Relaxed structures from a DFT study of Cu on Co's site at the basal ⟨a⟩ edge dislocation in Co (P63/mmc)

They can include metastable forms and reference structures, such as a clean host or a free molecule. Learned potentials proposed many of the starting structures, and made any amorphous part.

The defect in the perfect supercell (Co255Cu, net moment 421.6 μB), relaxed in RPBE with the first 22 atoms held:
256
Lattice="20.1267 0 0 10.0633 16.312 0 0 0 8.7151" pbc="T T T"
Co 8.805 6.117 0.726
Co 11.321 6.117 0.726
Co 18.869 10.195 0.726
Co 21.385 10.195 0.726
Co 10.063 0 1.453
Co 10.063 4.078 1.453
Co 20.127 12.234 1.453
Co 10.063 2.039 2.905
Co 10.063 6.117 2.905
Co 20.127 10.195 2.905
Co 20.126 14.273 2.905
Co 8.805 6.117 5.084
Co 11.321 6.117 5.084
Co 18.869 10.195 5.084
Co 21.385 10.195 5.084
Co 10.063 0 5.81
Co 10.063 4.078 5.81
Co 20.127 12.234 5.81
Co 10.063 2.039 7.263
Co 10.063 6.117 7.263
Co 20.127 10.195 7.263
Co 20.126 14.273 7.263
Co 3.779 2.041 0.727
Co 6.292 2.039 0.727
Co 8.807 2.039 0.727
Co 11.321 2.039 0.726
Co 13.836 2.039 0.727
Co 16.349 2.041 0.727
Co 18.862 2.057 0.725
Co 21.393 2.057 0.724
Co 3.774 6.117 0.727
Co 6.29 6.117 0.726
Co 13.837 6.117 0.726
Co 16.353 6.117 0.727
Co 18.868 6.12 0.727
Co 21.386 6.12 0.726
Co 6.29 10.195 0.727
Co 8.804 10.192 0.726
Co 11.323 10.192 0.726
Co 13.838 10.195 0.727
Co 16.354 10.195 0.727
Co 23.901 10.195 0.726
Co 8.798 14.257 0.724
Co 11.328 14.256 0.724
Co 13.843 14.271 0.727
Co 16.355 14.273 0.727
Co 18.87 14.273 0.727
Co 21.385 14.273 0.726
Co 23.9 14.273 0.727
Co 26.412 14.271 0.727
Co 2.529 -0.001 1.444
Co 17.596 0 1.443
Cu -0.002 0 1.45
Co 5.033 0 1.452
Co 7.549 0 1.452
Co 12.576 0 1.452
Co 15.091 0 1.452
Co 2.515 4.074 1.451
Co 5.031 4.078 1.452
Co 7.547 4.078 1.452
Co 12.578 4.078 1.452
Co 15.093 4.078 1.451
Co 17.609 4.074 1.451
Co 20.126 4.099 1.452
Co 5.03 8.156 1.451
Co 7.545 8.155 1.452
Co 10.062 8.156 1.451
Co 12.578 8.155 1.452
Co 15.093 8.156 1.451
Co 17.609 8.157 1.452
Co 20.125 8.156 1.451
Co 22.642 8.157 1.452
Co 10.062 12.212 1.452
Co 12.578 12.237 1.451
Co 15.095 12.233 1.451
Co 17.61 12.233 1.452
Co 22.641 12.233 1.452
Co 25.156 12.234 1.451
Co 27.673 12.238 1.451
Co 2.52 2.039 2.907
Co 5.033 2.04 2.906
Co 7.549 2.039 2.905
Co 12.579 2.039 2.905
Co 15.094 2.04 2.906
Co 17.608 2.039 2.908
Co 20.127 2.056 2.913
Co 5.032 6.117 2.905
Co 7.548 6.117 2.905
Co 12.579 6.117 2.905
Co 15.095 6.117 2.905
Co 17.611 6.119 2.906
Co 20.127 6.121 2.907
Co 22.643 6.12 2.905
Co 7.548 10.193 2.905
Co 10.064 10.192 2.907
Co 12.579 10.193 2.906
Co 15.096 10.195 2.906
Co 17.611 10.195 2.905
Co 22.643 10.195 2.905
Co 25.158 10.195 2.905
Co 10.064 14.257 2.914
Co 12.583 14.273 2.908
Co 15.097 14.272 2.906
Co 17.612 14.273 2.905
Co 22.642 14.273 2.905
Co 25.158 14.272 2.906
Co 27.671 14.273 2.908
Co 1.256 -0.001 3.647
Co 3.775 0 3.63
Co 6.289 0 3.63
Co 8.805 0 3.631
Co 11.319 0 3.631
Co 13.835 0 3.63
Co 16.348 0 3.63
Co 18.868 -0.001 3.646
Co 3.772 4.08 3.63
Co 6.288 4.078 3.63
Co 8.804 4.078 3.631
Co 11.32 4.078 3.631
Co 13.835 4.078 3.63
Co 16.352 4.08 3.63
Co 18.868 4.074 3.631
Co 21.382 4.074 3.631
Co 6.288 8.156 3.63
Co 8.803 8.155 3.63
Co 11.32 8.155 3.63
Co 13.836 8.156 3.63
Co 16.351 8.156 3.63
Co 18.867 8.157 3.63
Co 21.384 8.157 3.63
Co 23.899 8.156 3.63
Co 8.805 12.237 3.631
Co 11.319 12.237 3.631
Co 13.835 12.232 3.63
Co 16.352 12.234 3.63
Co 18.868 12.234 3.631
Co 21.384 12.234 3.631
Co 23.899 12.234 3.63
Co 26.415 12.232 3.63
Co 1.259 2.041 5.088
Co 3.776 2.039 5.084
Co 6.291 2.039 5.084
Co 8.806 2.039 5.084
Co 11.321 2.039 5.084
Co 13.836 2.039 5.084
Co 16.352 2.039 5.084
Co 18.868 2.041 5.088
Co 3.774 6.118 5.084
Co 6.29 6.117 5.084
Co 13.837 6.117 5.084
Co 16.353 6.118 5.085
Co 18.869 6.117 5.084
Co 21.385 6.117 5.085
Co 6.29 10.195 5.084
Co 8.806 10.195 5.085
Co 11.322 10.195 5.084
Co 13.838 10.195 5.085
Co 16.354 10.195 5.084
Co 23.901 10.195 5.084
Co 8.805 14.271 5.088
Co 11.323 14.271 5.088
Co 13.839 14.273 5.084
Co 16.355 14.273 5.084
Co 18.87 14.273 5.084
Co 21.385 14.273 5.084
Co 23.9 14.273 5.084
Co 26.415 14.273 5.084
Co -0.001 0 5.814
Co 2.517 0 5.808
Co 5.031 0 5.808
Co 7.547 0 5.809
Co 12.577 0 5.809
Co 15.093 0 5.808
Co 17.607 0 5.809
Co 2.515 4.078 5.809
Co 5.031 4.078 5.809
Co 7.547 4.078 5.809
Co 12.578 4.078 5.809
Co 15.093 4.078 5.809
Co 17.609 4.078 5.809
Co 20.125 4.08 5.812
Co 5.03 8.156 5.809
Co 7.546 8.156 5.809
Co 10.062 8.156 5.809
Co 12.578 8.156 5.809
Co 15.093 8.156 5.809
Co 17.609 8.156 5.809
Co 20.125 8.155 5.809
Co 22.641 8.156 5.809
Co 7.545 12.233 5.809
Co 10.062 12.231 5.812
Co 12.579 12.233 5.809
Co 15.094 12.234 5.809
Co 17.61 12.234 5.809
Co 22.641 12.234 5.809
Co 25.156 12.234 5.809
Co 2.52 2.041 7.261
Co 5.034 2.04 7.263
Co 7.549 2.039 7.263
Co 12.578 2.039 7.263
Co 15.093 2.04 7.263
Co 17.608 2.041 7.261
Co 20.127 2.04 7.262
Co 5.032 6.117 7.263
Co 7.548 6.117 7.263
Co 12.579 6.117 7.263
Co 15.095 6.117 7.263
Co 17.611 6.117 7.263
Co 20.127 6.12 7.264
Co 22.643 6.117 7.263
Co 7.548 10.195 7.263
Co 10.064 10.193 7.264
Co 12.58 10.195 7.263
Co 15.096 10.195 7.263
Co 17.611 10.195 7.263
Co 22.643 10.195 7.263
Co 25.158 10.195 7.263
Co 10.064 14.273 7.262
Co 12.583 14.272 7.261
Co 15.098 14.272 7.263
Co 17.612 14.273 7.263
Co 22.642 14.273 7.263
Co 25.157 14.273 7.263
Co 27.671 14.272 7.261
Co 1.272 0 7.98
Co 3.78 0 7.986
Co 6.29 0 7.989
Co 8.805 0 7.988
Co 11.319 0 7.988
Co 13.834 0 7.988
Co 16.344 0 7.986
Co 18.852 -0.001 7.981
Co 3.774 4.079 7.987
Co 6.289 4.078 7.988
Co 8.804 4.078 7.988
Co 11.32 4.078 7.988
Co 13.835 4.078 7.988
Co 16.35 4.079 7.987
Co 18.866 4.074 7.989
Co 21.384 4.074 7.989
Co 6.288 8.156 7.988
Co 8.804 8.155 7.987
Co 11.319 8.155 7.987
Co 13.835 8.156 7.988
Co 16.352 8.155 7.988
Co 18.867 8.156 7.987
Co 21.383 8.156 7.987
Co 23.899 8.155 7.988
Co 8.803 12.237 7.989
Co 11.321 12.238 7.989
Co 13.838 12.233 7.987
Co 16.352 12.234 7.988
Co 18.868 12.234 7.988
Co 21.383 12.234 7.988
Co 23.898 12.234 7.988
Co 26.413 12.233 7.987
